Relaxed structures from a DFT study of Cl on O's site in amorphous In-Ga oxide (In:Ga = 1:5)

They can include metastable forms and reference structures, such as a clean host or a free molecule. Learned potentials proposed many of the starting structures, and made any amorphous part.

A periodic cell (ClGa60In12O107, charge +1), relaxed in r2SCAN:
180
Lattice="12.9808 0 0 0 12.9808 0 0 0 12.9808" pbc="T T T"
O 6.313 9.784 0.041
Ga 1.002 10.411 0.095
O 12.781 11.831 0.088
O 10.548 8.23 0.424
O 8.312 0.647 0.532
O 11.953 4.62 0.64
Ga 0.693 7.312 0.647
O 2.511 7.392 0.812
O 4.326 2.137 0.888
O 0.166 1.819 0.975
O 1.963 3.696 1.021
O 7.663 3.766 1.023
O 9.197 10.752 0.956
Ga 5.672 6.176 1.115
Ga 12.603 0.08 1.433
In 10.792 6.333 1.449
In 10.833 2.824 1.524
Ga 7.678 2.001 1.61
O 5.134 7.846 1.63
Ga 9.373 12.495 1.615
Ga 5.008 0.403 1.684
O 10.854 0.588 1.689
Ga 3.731 3.644 1.719
Ga 10.164 9.406 1.795
Ga 5.763 9.667 1.8
O 1.524 10.263 1.818
O 7.301 6.178 2.002
O 5.945 11.696 1.988
O 12.782 6.894 2.164
O 4.543 5.215 2.285
Ga 3.417 8.08 2.301
Ga 0.745 3.241 2.459
O 10.038 4.752 2.524
O 4.035 9.848 2.523
O 6.32 1.347 2.666
O 3.468 12.907 2.673
Ga 8.087 4.625 2.825
O 8.947 2.482 2.91
O 9.828 7.913 2.939
O 11.139 10.524 2.858
Ga 2.816 11.163 2.892
O 0.357 12.44 2.958
O 11.999 2.929 3.232
O 7.07 9.584 3.177
O 8.664 12.195 3.32
O 3.486 3.15 3.498
Ga 6.983 11.478 3.483
O 1.039 4.796 3.592
In 7.676 7.579 3.585
In 0.113 10.364 3.63
O 1.294 1.925 3.654
O 6.483 3.916 3.789
O 2.572 7.478 3.806
Ga 2.99 1.308 3.933
Ga 0.82 6.826 3.852
Ga 5.2 5.244 4.041
In 11.275 4.521 4.346
O 8.365 5.719 4.326
O 12.724 8.365 4.335
Ga 6.23 2.201 4.392
In 12.688 0.802 4.458
O 5.793 6.931 4.505
Ga 10.921 8.04 4.528
O 2.061 10.482 4.452
Ga 9.346 1.904 4.625
In 10.232 11.518 4.648
Ga 2.406 4.187 4.724
O 10.638 0.672 4.785
O 4.668 1.413 4.98
O 6.198 12.099 5.077
O 3.836 5.252 5.322
O 10.94 6.353 5.302
O 10.064 9.426 5.316
O 12.279 11.588 5.274
O 2.671 12.956 5.281
O 7.699 1.57 5.372
O 9.801 3.523 5.526
O 1.177 6.224 5.694
Ga 4.481 12.583 5.751
O 7.985 7.84 5.936
In 3.074 7.198 6.044
O 2.365 2.929 6.113
O 12.309 3.981 6.241
In 8.973 5.813 6.235
Ga 6.239 7.272 6.28
Ga 2.394 10.455 6.271
O 8.971 11.452 6.329
O 0.3 1.102 6.426
O 5.901 3.046 6.533
Ga 8.625 9.515 6.525
O 4.134 10.948 6.643
Ga 7.251 11.954 6.636
Ga 4.094 2.534 6.728
O 1.772 8.785 6.805
O 4.812 8.184 6.908
Ga 1.97 0.424 6.99
Ga 0.092 5.52 6.969
O 6.874 10.177 7.055
Ga 12.586 11.638 7.065
Ga 7.528 2.052 7.214
O 6.92 5.749 7.175
Ga 10.635 3.337 7.251
O 4.022 0.711 7.365
Ga 0.61 2.733 7.384
O 1.426 11.65 7.367
O 9.407 1.895 7.602
O 12.116 9.892 7.67
O 6.993 0.375 7.837
Ga 0.224 8.454 7.801
Ga 5.805 4.437 7.888
O 9.969 4.997 7.94
O 12.204 6.83 7.94
Ga 5.241 9.857 7.984
O 4.072 3.828 8.165
O 1.058 4.431 8.175
O 2.856 6.592 8.19
O 9.238 9.059 8.241
O 11.432 12.414 8.248
O 11.953 2.61 8.381
O 1.76 1.617 8.493
O 7.209 3.327 8.682
Ga 10.122 0.636 8.761
Ga 2.699 4.871 8.847
In 10.505 10.571 8.854
Ga 4.539 0.026 9.007
O 5.642 11.555 9.033
O 3.585 9.615 9.063
Ga 10.915 6.161 9.261
O 9.066 12.084 9.27
Ga 2.779 7.985 9.355
O 0.937 8.39 9.541
Ga 8.084 8.374 9.498
O 6.306 8.744 9.456
Ga 7.808 5.14 9.608
O 5.928 5.376 9.636
O 8.889 6.63 9.658
Ga 7.264 12.5 9.653
O 2.936 12.473 9.777
Ga 1.695 0.814 10.149
O 5.241 1.217 10.179
Ga 11.844 2.807 10.202
O 10.447 1.638 10.302
Ga 6.778 2.516 10.385
O 11.457 4.742 10.392
Ga 2.97 10.758 10.418
O 7.864 1.091 10.649
O 11.356 7.523 10.594
O 0 0.548 10.692
O 3.073 4.937 10.659
O 11.602 10.43 10.682
Ga 12.732 8.898 10.88
O 8.04 3.963 10.97
O 3.515 7.673 11.038
Ga 4.895 4.808 11.069
O 8.917 8.96 11.071
O 7.211 11.523 11.24
In 5.347 8.721 11.344
O 1.396 10.532 11.287
O 0.272 3.234 11.367
Ga 12.048 12.145 11.38
O 2.584 1.631 11.626
O 5.528 3.181 11.607
O 4.306 10.528 11.629
Ga 9.348 1.168 11.811
Ga 9.902 7.553 11.791
Ga 12.556 4.889 11.924
In 9.014 10.836 11.892
O 10.275 12.502 11.919
Ga 4.458 1.645 11.978
O 0.916 6.166 12.141
Ga 2.835 6.32 12.142
Cl 6.913 6.904 12.079
Ga 5.762 11.435 12.353
Ga 8.79 4.275 12.584
O 9.642 5.9 12.616
Ga 1.339 2.484 12.69
O 9.904 2.766 12.663
O 4.468 5.538 12.729
O 0.111 8.802 12.709
O 5.082 0.063 12.817

A periodic cell (ClGa60In12O107, charge +1), relaxed in HSE06:
180
Lattice="12.9808 0 0 0 12.9808 0 0 0 12.9808" pbc="T T T"
O 6.288 9.798 0.043
Ga 0.99 10.404 0.095
O 12.775 11.824 0.089
O 10.56 8.213 0.439
O 8.316 0.638 0.543
O 11.923 4.628 0.613
Ga 0.689 7.305 0.645
O 2.503 7.406 0.804
O 4.335 2.129 0.886
O 0.16 1.805 0.978
O 1.96 3.667 1.031
O 7.674 3.759 1.042
O 9.214 10.747 0.96
Ga 5.654 6.185 1.117
Ga 12.597 0.073 1.434
In 10.792 6.318 1.444
In 10.841 2.817 1.525
Ga 7.696 1.996 1.621
O 5.121 7.85 1.637
Ga 9.371 12.49 1.628
Ga 5.011 0.397 1.697
O 10.851 0.58 1.674
Ga 3.729 3.624 1.722
Ga 10.171 9.398 1.801
Ga 5.754 9.675 1.804
O 1.513 10.279 1.816
O 7.28 6.18 2.008
O 5.939 11.695 2.021
O 12.786 6.859 2.155
O 4.551 5.19 2.276
Ga 3.404 8.092 2.293
Ga 0.761 3.242 2.485
O 10.022 4.754 2.517
O 4.019 9.856 2.501
O 6.324 1.355 2.663
O 3.466 12.91 2.682
Ga 8.076 4.637 2.824
O 8.973 2.458 2.908
O 9.815 7.917 2.94
O 11.139 10.507 2.873
Ga 2.809 11.169 2.886
O 0.334 12.434 2.964
O 12.007 2.978 3.214
O 7.056 9.573 3.179
O 8.667 12.164 3.325
O 3.484 3.129 3.494
Ga 6.982 11.463 3.503
O 1.088 4.798 3.594
In 7.675 7.575 3.581
In 0.112 10.364 3.633
O 1.284 1.907 3.66
O 6.488 3.916 3.8
Ga 0.826 6.82 3.845
O 2.568 7.491 3.798
Ga 2.987 1.304 3.947
Ga 5.21 5.251 4.03
In 11.234 4.522 4.345
O 8.369 5.723 4.328
O 12.717 8.362 4.296
Ga 6.24 2.196 4.392
O 2.055 10.502 4.449
In 12.693 0.781 4.471
O 5.811 6.928 4.499
Ga 10.92 8.041 4.518
Ga 9.354 1.89 4.625
Ga 2.437 4.181 4.722
In 10.236 11.504 4.654
O 10.647 0.657 4.763
O 4.68 1.415 4.989
O 6.202 12.095 5.093
O 3.841 5.272 5.302
O 10.93 6.353 5.283
O 10.07 9.416 5.327
O 12.276 11.578 5.282
O 2.686 12.964 5.296
O 7.708 1.578 5.375
O 9.808 3.505 5.522
O 1.168 6.252 5.69
Ga 4.489 12.592 5.765
O 7.985 7.839 5.947
In 3.064 7.207 6.038
O 2.393 2.927 6.107
O 12.304 3.992 6.232
In 8.964 5.837 6.237
Ga 6.235 7.272 6.273
Ga 2.395 10.466 6.265
O 8.963 11.437 6.313
O 0.31 1.122 6.419
Ga 8.631 9.511 6.534
O 5.917 3.037 6.553
O 4.133 10.952 6.64
Ga 7.254 11.945 6.648
Ga 4.111 2.529 6.735
O 1.767 8.797 6.795
O 4.807 8.184 6.89
Ga 1.968 0.432 6.992
Ga 0.093 5.523 6.952
O 6.875 10.17 7.055
Ga 12.583 11.619 7.071
Ga 7.536 2.054 7.22
Ga 10.638 3.355 7.244
O 6.908 5.752 7.163
O 4.031 0.715 7.377
Ga 0.609 2.739 7.385
O 1.421 11.659 7.353
O 9.412 1.914 7.614
O 12.116 9.889 7.687
O 7.013 0.376 7.837
Ga 0.23 8.455 7.8
Ga 5.822 4.435 7.892
O 9.992 5.026 7.909
O 12.219 6.831 7.937
Ga 5.239 9.861 7.973
O 1.074 4.436 8.146
O 4.084 3.843 8.153
O 2.855 6.604 8.178
O 11.421 12.414 8.229
O 9.234 9.085 8.26
O 11.954 2.633 8.379
O 1.753 1.614 8.493
O 7.21 3.332 8.704
Ga 10.124 0.643 8.761
Ga 2.709 4.882 8.827
In 10.508 10.585 8.863
Ga 4.54 0.019 9.014
O 5.655 11.562 9.015
O 3.583 9.617 9.053
Ga 10.922 6.165 9.25
Ga 2.782 7.989 9.347
O 9.068 12.096 9.259
O 0.941 8.39 9.537
Ga 8.092 8.381 9.513
O 6.316 8.747 9.467
O 5.919 5.381 9.646
O 8.878 6.629 9.649
Ga 7.78 5.161 9.665
Ga 7.271 12.512 9.653
O 2.935 12.47 9.776
Ga 1.692 0.809 10.148
O 5.255 1.186 10.2
Ga 11.833 2.826 10.195
O 10.463 1.633 10.308
Ga 6.774 2.514 10.395
O 11.467 4.751 10.385
Ga 2.964 10.754 10.409
O 3.068 4.96 10.64
O 11.353 7.522 10.59
O 0.011 0.514 10.69
O 7.872 1.099 10.656
O 11.624 10.429 10.663
Ga 12.738 8.899 10.873
O 8.017 3.971 11.003
O 3.517 7.685 11.028
Ga 4.876 4.807 11.066
O 8.928 8.965 11.088
O 7.207 11.536 11.241
In 5.346 8.724 11.334
O 1.41 10.513 11.299
O 0.257 3.222 11.374
Ga 12.042 12.134 11.384
O 2.575 1.626 11.629
O 5.496 3.174 11.583
O 4.316 10.526 11.595
Ga 9.355 1.159 11.815
Ga 9.917 7.557 11.8
Ga 12.564 4.886 11.917
In 8.982 10.835 11.915
O 10.261 12.481 11.898
Ga 4.45 1.631 11.985
O 0.922 6.156 12.148
Ga 2.835 6.34 12.132
Cl 6.903 6.928 12.087
Ga 5.747 11.438 12.334
Ga 8.794 4.272 12.604
O 9.619 5.91 12.62
Ga 1.324 2.467 12.695
O 9.893 2.756 12.679
O 4.463 5.558 12.716
O 0.111 8.793 12.702
O 5.064 0.048 12.834

A periodic cell (Ga60In12O108), relaxed in r2SCAN:
180
Lattice="12.9808 0 0 0 12.9808 0 0 0 12.9808" pbc="T T T"
Ga 1.041 10.447 0.046
O 6.389 9.86 0.093
O 12.792 11.835 0.079
O 10.511 8.357 0.486
O 8.392 0.718 0.646
Ga 0.678 7.369 0.617
O 4.554 2.109 0.745
O 2.498 7.355 0.792
O 0.318 1.725 0.921
O 2.082 3.641 0.858
O 12.277 4.291 0.899
Ga 5.923 6.227 1.029
O 9.105 10.866 1.041
O 7.681 3.825 1.088
Ga 12.636 0.088 1.421
Ga 3.896 3.723 1.426
O 5.163 7.896 1.42
In 10.791 2.814 1.638
In 10.692 6.539 1.622
Ga 5.078 0.383 1.715
O 10.893 0.629 1.747
Ga 7.664 2.06 1.68
Ga 10.117 9.535 1.844
O 1.5 10.344 1.771
Ga 9.39 12.548 1.793
Ga 5.815 9.769 1.858
O 7.52 6.287 1.986
O 4.777 5.251 2.148
O 12.732 6.91 2.098
Ga 0.662 3.427 2.194
Ga 3.471 8.042 2.228
O 5.957 11.716 2.227
O 10.094 4.789 2.507
O 4.032 9.832 2.463
O 3.448 12.923 2.578
O 6.337 1.382 2.723
Ga 2.819 11.169 2.832
Ga 8.119 4.667 2.879
O 11.046 10.697 2.887
O 8.961 2.535 2.981
O 9.847 8.029 3.025
O 0.352 12.556 3.002
O 11.997 2.917 3.319
O 3.646 3.181 3.267
O 7.077 9.594 3.275
O 1.066 4.873 3.441
O 8.655 12.239 3.486
O 1.369 2.185 3.583
In 0.026 10.473 3.581
O 2.563 7.505 3.729
In 7.738 7.597 3.651
Ga 6.989 11.485 3.714
Ga 3.014 1.366 3.782
O 6.543 3.966 3.826
Ga 0.803 6.849 3.776
Ga 5.176 5.233 3.967
O 12.706 8.432 4.22
O 8.501 5.732 4.349
O 1.969 10.504 4.331
In 12.68 1.033 4.368
In 11.226 4.553 4.373
O 5.837 6.909 4.445
Ga 6.23 2.272 4.47
Ga 2.399 4.025 4.476
Ga 10.956 8.092 4.628
Ga 9.332 1.946 4.714
O 10.644 0.735 4.87
O 4.651 1.418 4.894
In 10.167 11.601 4.865
O 3.739 5.227 5.144
O 2.639 0.035 5.162
O 12.226 11.566 5.302
O 6.203 12.063 5.314
O 7.695 1.571 5.419
O 10.993 6.389 5.36
O 10.076 9.469 5.41
O 9.746 3.592 5.599
O 1.04 6.29 5.618
Ga 4.436 12.611 5.665
O 8.042 7.754 5.941
O 2.406 2.93 6.036
In 2.965 7.122 5.957
Ga 2.219 10.438 6.127
O 12.26 3.98 6.222
Ga 6.236 7.252 6.235
O 0.285 1.174 6.344
In 8.937 5.768 6.328
O 3.985 10.854 6.307
O 5.901 3.045 6.486
O 8.8 11.377 6.531
Ga 8.598 9.442 6.567
Ga 4.109 2.571 6.695
O 1.675 8.779 6.715
O 4.699 8.061 6.77
Ga 1.957 0.474 6.86
Ga 12.966 5.572 6.906
O 6.77 9.788 6.98
Ga 7.014 11.711 7.027
O 6.856 5.752 7.147
Ga 12.577 11.628 7.071
O 4.041 0.698 7.3
Ga 7.517 1.997 7.256
Ga 0.594 2.754 7.333
Ga 10.626 3.396 7.307
O 1.419 11.695 7.275
O 9.426 1.944 7.647
Ga 4.933 9.785 7.563
Ga 0.228 8.463 7.843
O 12.116 9.92 7.764
O 7.034 0.377 8.017
Ga 5.904 4.426 8.003
O 10.086 5.094 7.992
O 12.228 6.848 8.016
O 4.104 3.829 8.145
O 1.017 4.441 8.058
O 2.806 6.567 8.129
O 11.412 12.473 8.189
O 9.237 9.128 8.317
O 1.768 1.594 8.422
O 11.961 2.613 8.394
O 5.578 11.376 8.412
O 7.167 3.201 8.665
Ga 2.659 4.833 8.727
Ga 10.208 0.747 8.81
O 3.565 9.478 8.929
In 10.461 10.702 8.88
Ga 4.582 12.834 8.864
Ga 10.939 6.141 9.4
Ga 2.821 7.859 9.401
O 9.121 12.296 9.459
O 1.003 8.413 9.558
O 2.962 12.327 9.628
Ga 8.25 8.475 9.671
O 5.737 5.287 9.763
Ga 7.31 12.938 9.88
Ga 1.759 0.703 10.042
O 6.553 7.97 9.973
O 8.985 6.755 10.127
Ga 11.934 2.857 10.209
O 5.439 0.512 10.312
Ga 3.024 10.62 10.312
O 10.526 1.711 10.382
Ga 7.093 2.962 10.463
O 11.519 4.733 10.549
O 0.068 0.505 10.617
O 2.832 4.84 10.559
Ga 7.173 6.137 10.606
O 11.432 7.578 10.629
O 11.658 10.501 10.648
Ga 12.761 8.953 10.846
O 7.916 1.409 10.931
Ga 4.589 4.539 11.018
O 3.51 7.51 11.091
O 7.209 11.553 11.11
O 5.4 2.928 11.205
O 7.902 4.444 11.17
O 9.034 9.144 11.207
O 1.486 10.55 11.266
O 0.367 3.17 11.371
O 4.429 10.292 11.428
Ga 12.076 12.181 11.379
O 2.7 1.472 11.523
Ga 9.973 7.611 11.807
In 5.38 8.41 11.754
Ga 9.481 1.272 11.942
Ga 4.587 1.384 11.907
In 8.983 11.013 11.979
O 10.343 12.589 12.016
Ga 12.618 4.731 12.117
O 0.839 6.128 12.199
Ga 2.744 6.158 12.165
Ga 5.734 11.345 12.162
O 6.475 6.665 12.279
Ga 1.482 2.345 12.617
O 9.956 2.905 12.723
Ga 8.853 4.407 12.708
O 4.212 5.125 12.74
O 9.853 5.945 12.748
O 0.126 8.851 12.678
O 5.006 12.812 12.902

A periodic cell (Ga60In12O108), relaxed in HSE06:
180
Lattice="12.9808 0 0 0 12.9808 0 0 0 12.9808" pbc="T T T"
Ga 1.03 10.445 0.041
O 6.33 9.838 0.101
O 12.785 11.832 0.073
O 10.511 8.351 0.493
Ga 0.682 7.366 0.615
O 8.397 0.725 0.655
O 4.563 2.1 0.735
O 2.502 7.377 0.783
O 0.321 1.695 0.921
O 2.078 3.605 0.864
O 12.292 4.253 0.901
O 9.114 10.867 1.035
O 7.714 3.827 1.114
Ga 5.957 6.268 1.07
Ga 12.627 0.074 1.424
Ga 3.9 3.719 1.397
O 5.177 7.891 1.531
In 10.801 2.808 1.648
In 10.68 6.55 1.638
Ga 5.08 0.382 1.717
O 10.888 0.627 1.736
Ga 7.683 2.064 1.696
Ga 10.118 9.536 1.843
O 1.476 10.38 1.767
Ga 9.386 12.547 1.796
Ga 5.797 9.767 1.879
O 7.557 6.301 1.999
O 4.825 5.222 2.118
O 12.729 6.889 2.082
Ga 0.671 3.429 2.2
Ga 3.456 8.062 2.232
O 5.953 11.714 2.239
O 4.001 9.855 2.435
O 10.108 4.794 2.515
O 3.451 12.935 2.587
O 6.344 1.385 2.717
Ga 2.8 11.19 2.822
Ga 8.132 4.673 2.892
O 11.043 10.688 2.889
O 8.981 2.529 2.994
O 9.839 8.037 3.025
O 0.315 12.562 3.021
O 3.649 3.188 3.25
O 11.996 2.931 3.33
O 7.065 9.592 3.289
O 1.084 4.876 3.436
O 8.655 12.218 3.483
O 1.37 2.184 3.572
In 0.014 10.48 3.59
O 2.547 7.521 3.724
In 7.74 7.601 3.665
Ga 6.987 11.478 3.72
Ga 3.02 1.383 3.785
O 6.558 3.962 3.837
Ga 0.796 6.85 3.764
Ga 5.184 5.225 3.946
O 12.689 8.431 4.186
O 1.954 10.53 4.324
In 12.674 1.061 4.357
In 11.199 4.55 4.384
O 8.513 5.736 4.361
O 5.863 6.884 4.445
Ga 6.248 2.264 4.468
Ga 2.419 4.036 4.461
Ga 10.95 8.095 4.625
Ga 9.341 1.939 4.726
O 10.649 0.724 4.858
O 4.663 1.43 4.893
In 10.16 11.592 4.866
O 3.74 5.254 5.111
O 2.653 0.053 5.165
O 12.201 11.53 5.317
O 6.196 12.063 5.315
O 7.705 1.57 5.427
O 10.989 6.392 5.351
O 10.06 9.46 5.413
O 9.745 3.585 5.61
O 1.034 6.311 5.607
Ga 4.438 12.624 5.672
In 2.956 7.134 5.938
O 2.437 2.934 6.009
O 8.034 7.751 5.955
Ga 2.211 10.452 6.116
O 12.243 3.994 6.226
Ga 6.23 7.237 6.233
O 0.289 1.205 6.322
In 8.933 5.782 6.335
O 3.974 10.861 6.295
O 5.923 3.033 6.504
O 8.786 11.37 6.514
Ga 8.59 9.442 6.576
Ga 4.126 2.571 6.685
O 4.695 8.064 6.738
O 1.665 8.793 6.703
Ga 1.945 0.488 6.845
Ga 12.971 5.576 6.888
O 6.763 9.79 6.976
Ga 7.009 11.71 7.023
Ga 12.562 11.608 7.076
O 6.86 5.75 7.152
O 4.05 0.708 7.302
Ga 7.52 1.99 7.267
Ga 0.583 2.76 7.336
Ga 10.621 3.409 7.317
O 1.402 11.71 7.25
Ga 4.925 9.789 7.538
O 9.431 1.949 7.66
Ga 0.233 8.464 7.841
O 12.112 9.912 7.783
O 7.049 0.368 8.029
O 1.039 4.447 8.015
Ga 5.922 4.419 8.012
O 10.087 5.114 7.994
O 12.246 6.841 8.016
O 4.118 3.849 8.118
O 2.806 6.586 8.106
O 11.394 12.463 8.18
O 9.218 9.15 8.335
O 1.759 1.592 8.409
O 11.964 2.644 8.4
O 5.568 11.381 8.387
O 7.176 3.197 8.681
Ga 2.673 4.849 8.689
Ga 10.197 0.738 8.817
O 3.563 9.477 8.917
In 10.462 10.699 8.892
Ga 4.587 12.834 8.86
Ga 10.972 6.135 9.402
Ga 2.818 7.863 9.389
O 9.121 12.289 9.466
O 1.002 8.414 9.554
O 2.961 12.33 9.613
Ga 8.265 8.462 9.693
O 5.747 5.27 9.781
Ga 7.313 12.938 9.896
Ga 1.76 0.703 10.031
O 6.568 7.961 9.992
Ga 11.93 2.858 10.214
O 8.976 6.75 10.168
O 5.441 0.491 10.317
Ga 3.026 10.626 10.297
O 10.535 1.703 10.384
Ga 7.085 2.967 10.477
O 2.83 4.864 10.514
O 0.074 0.48 10.599
O 11.537 4.733 10.56
Ga 7.16 6.135 10.642
O 11.429 7.576 10.623
O 11.671 10.501 10.64
Ga 12.762 8.952 10.841
O 7.922 1.417 10.932
Ga 4.566 4.52 11.006
O 3.506 7.515 11.079
O 7.22 11.566 11.145
O 5.38 2.91 11.182
O 7.878 4.444 11.216
O 9.049 9.147 11.218
O 1.508 10.536 11.274
O 0.364 3.148 11.377
O 4.452 10.301 11.379
Ga 12.075 12.18 11.378
O 2.693 1.459 11.521
In 5.37 8.423 11.713
Ga 9.981 7.602 11.814
Ga 9.482 1.27 11.948
Ga 4.58 1.37 11.909
In 8.991 11.012 11.982
O 10.339 12.584 12.002
Ga 12.638 4.709 12.13
Ga 2.742 6.163 12.149
O 0.846 6.114 12.213
Ga 5.73 11.339 12.17
O 6.412 6.674 12.297
Ga 1.475 2.319 12.625
O 9.961 2.896 12.737
Ga 8.869 4.402 12.725
O 4.149 5.079 12.721
O 0.131 8.843 12.668
O 9.86 5.944 12.767
O 4.997 12.801 12.908

A periodic cell (Ga60In12O108), relaxed in r2SCAN:
180
Lattice="12.9808 0 0 0 12.9808 0 0 0 12.9808" pbc="T T T"
O 6.434 9.835 0.043
Ga 1.01 10.425 0.101
O 12.814 11.868 0.085
O 10.48 8.26 0.359
O 8.343 0.661 0.602
O 11.922 4.63 0.648
Ga 0.652 7.345 0.647
O 4.451 2.14 0.827
O 2.472 7.398 0.798
Ga 5.782 6.237 0.898
O 0.214 1.833 0.983
O 2.027 3.684 0.979
O 9.199 10.805 1.046
O 7.671 3.762 1.087
Ga 12.644 0.102 1.442
In 10.747 6.376 1.41
O 5.124 7.902 1.393
In 10.852 2.833 1.563
Ga 3.842 3.698 1.601
Ga 5.043 0.41 1.722
O 10.899 0.612 1.711
Ga 7.699 2.005 1.697
Ga 9.404 12.535 1.71
Ga 10.215 9.431 1.767
Ga 5.821 9.713 1.794
O 1.548 10.302 1.816
O 7.353 6.262 1.944
O 5.98 11.72 2.071
O 4.684 5.266 2.176
O 12.748 6.895 2.153
Ga 3.462 8.077 2.228
Ga 0.802 3.281 2.441
O 10.01 4.766 2.491
O 4.079 9.843 2.498
O 6.328 1.376 2.73
O 3.484 12.919 2.681
Ga 8.067 4.708 2.812
O 9.031 2.432 2.938
O 9.884 7.938 2.922
O 11.167 10.549 2.861
Ga 2.866 11.164 2.888
O 0.369 12.479 2.984
O 12.045 3 3.246
O 7.096 9.602 3.191
O 3.574 3.169 3.403
O 8.688 12.223 3.405
O 1.164 4.837 3.509
In 7.742 7.618 3.571
In 0.138 10.402 3.642
Ga 7.005 11.495 3.565
O 1.339 1.975 3.654
O 2.603 7.518 3.744
O 6.527 3.976 3.787
Ga 0.856 6.837 3.794
Ga 3.033 1.34 3.927
Ga 5.236 5.321 3.956
In 11.173 4.55 4.339
O 8.436 5.765 4.323
O 12.764 8.391 4.296
In 12.702 0.869 4.449
O 5.829 7.008 4.426
O 2.092 10.506 4.442
Ga 6.228 2.29 4.465
Ga 10.97 8.056 4.518
Ga 2.501 4.189 4.647
Ga 9.347 1.91 4.684
In 10.253 11.53 4.705
O 10.665 0.699 4.84
O 4.683 1.411 4.975
O 3.869 5.324 5.233
O 6.217 12.066 5.165
O 2.677 0.002 5.28
O 10.977 6.381 5.316
O 10.097 9.428 5.323
O 12.293 11.598 5.303
O 7.698 1.576 5.396
O 9.749 3.566 5.576
O 1.184 6.262 5.622
Ga 4.49 12.609 5.764
O 7.997 7.853 5.915
In 3.06 7.24 6.002
O 2.441 2.969 6.073
O 12.275 3.991 6.198
Ga 6.226 7.305 6.223
In 8.938 5.854 6.289
Ga 2.383 10.499 6.269
O 0.316 1.165 6.405
O 8.952 11.424 6.369
O 5.914 3.102 6.463
Ga 8.656 9.497 6.536
O 4.116 10.975 6.649
Ga 4.139 2.591 6.752
Ga 0.064 5.554 6.85
O 1.742 8.827 6.762
Ga 7.221 11.875 6.764
O 4.796 8.202 6.87
Ga 1.971 0.466 6.971
O 6.872 5.794 7.114
O 6.883 10.079 7.107
Ga 12.557 11.632 7.106
Ga 7.488 2.043 7.234
Ga 10.611 3.406 7.295
O 4.02 0.749 7.382
Ga 0.585 2.766 7.362
O 1.404 11.696 7.36
O 9.388 1.952 7.637
O 12.089 9.913 7.74
Ga 0.247 8.504 7.819
O 6.964 0.367 7.86
O 10.085 5.144 7.943
O 12.298 6.855 7.921
Ga 5.922 4.489 7.999
Ga 5.206 9.821 8.015
O 1.048 4.462 8.062
O 2.843 6.615 8.141
O 4.131 3.878 8.177
O 11.373 12.44 8.245
O 9.248 9.064 8.266
O 11.951 2.655 8.383
O 1.746 1.636 8.495
O 7.086 3.19 8.68
Ga 2.679 4.884 8.745
Ga 10.064 0.666 8.785
In 10.438 10.63 8.928
O 3.52 9.577 9.022
O 5.611 11.472 8.958
Ga 4.486 12.898 8.969
Ga 11.096 6.138 9.252
O 8.976 12.173 9.317
Ga 2.783 7.937 9.384
Ga 8.033 8.563 9.543
O 0.943 8.386 9.564
O 6.235 8.704 9.581
O 5.742 5.413 9.743
Ga 7.125 12.716 9.746
O 2.891 12.4 9.771
Ga 1.688 0.78 10.129
O 8.673 6.85 10.06
Ga 11.899 2.76 10.211
O 5.383 0.828 10.26
O 10.466 1.648 10.328
Ga 6.926 2.734 10.437
O 11.517 4.726 10.404
Ga 2.98 10.678 10.424
O 11.329 7.543 10.546
O 2.841 4.895 10.588
O 12.965 0.563 10.675
Ga 7.25 5.9 10.699
O 11.656 10.471 10.66
O 7.892 1.252 10.77
Ga 12.727 8.926 10.88
Ga 4.608 4.659 11.016
O 7.86 4.218 11.143
O 3.499 7.593 11.055
O 8.95 9.172 11.067
O 1.41 10.505 11.304
O 7.134 11.665 11.262
O 5.369 3.059 11.378
O 0.297 3.207 11.397
Ga 12.033 12.162 11.393
O 2.613 1.569 11.601
In 5.388 8.52 11.552
O 4.293 10.352 11.645
Ga 9.8 7.584 11.679
Ga 9.39 1.188 11.867
Ga 4.5 1.484 11.943
Ga 12.57 4.854 11.951
In 8.858 10.946 12.023
O 10.268 12.51 11.952
O 6.499 6.805 12.142
O 0.855 6.191 12.151
Ga 2.759 6.284 12.158
Ga 5.673 11.378 12.289
O 9.555 5.954 12.636
Ga 1.403 2.455 12.682
O 9.93 2.795 12.685
Ga 8.824 4.282 12.676
O 4.301 5.345 12.72
O 0.066 8.838 12.726
O 4.914 12.895 12.894
